Relaxed surfaces of ScSn2SbS6 (P-1)

Miller indices refer to the conventional cell with roughly a = 6.8 Å, b = 7.4 Å, c = 9.0 Å, alpha = 90.0°, beta = 90.6°, gamma = 90.0°. A slab's termination, or an adsorbate's site, needn't be the most stable one. Unless it was free, the lattice is the bulk crystal's, which may come from another functional.

A (001) slab (24 S, 4 Sb, 4 Sc and 8 Sn atoms), relaxed in r2SCAN+rVV10:
40
Lattice="6.7494 0 0 -0.0403 7.6624 0 0 0 30.2077" pbc="T T F"
S 3.981 2.763 7.436
S 0.514 0.941 7.532
S 0.395 4.756 7.545
S 3.87 6.729 7.479
Sb 2.777 0.907 8.739
Sn 2.712 4.755 8.814
Sn 6.12 2.85 8.859
Sc 6.077 6.693 8.878
S 5.159 0.873 10.469
S 5.126 4.774 10.473
S 1.287 2.768 10.629
S 1.256 6.668 10.634
Sc 0.336 0.847 12.226
Sn 0.296 4.691 12.245
Sn 3.704 2.79 12.291
Sb 3.642 6.633 12.365
S 2.539 0.815 13.614
S 6.018 2.784 13.557
S 5.901 6.6 13.576
S 2.441 4.778 13.672
S 3.821 2.702 16.535
S 0.362 0.88 16.632
S 3.723 6.665 16.593
S 0.245 4.696 16.65
Sb 2.621 0.847 17.843
Sn 2.558 4.69 17.917
Sn 5.967 2.789 17.963
Sc 5.927 6.633 17.981
S 5.006 0.812 19.574
S 4.976 4.712 19.578
S 1.137 2.706 19.734
S 1.103 6.607 19.738
Sc 0.186 0.787 21.329
Sn 0.142 4.63 21.348
Sn 3.551 2.725 21.394
Sb 3.485 6.573 21.468
S 2.393 0.751 22.728
S 5.868 2.724 22.663
S 5.749 6.539 22.676
S 2.282 4.717 22.772
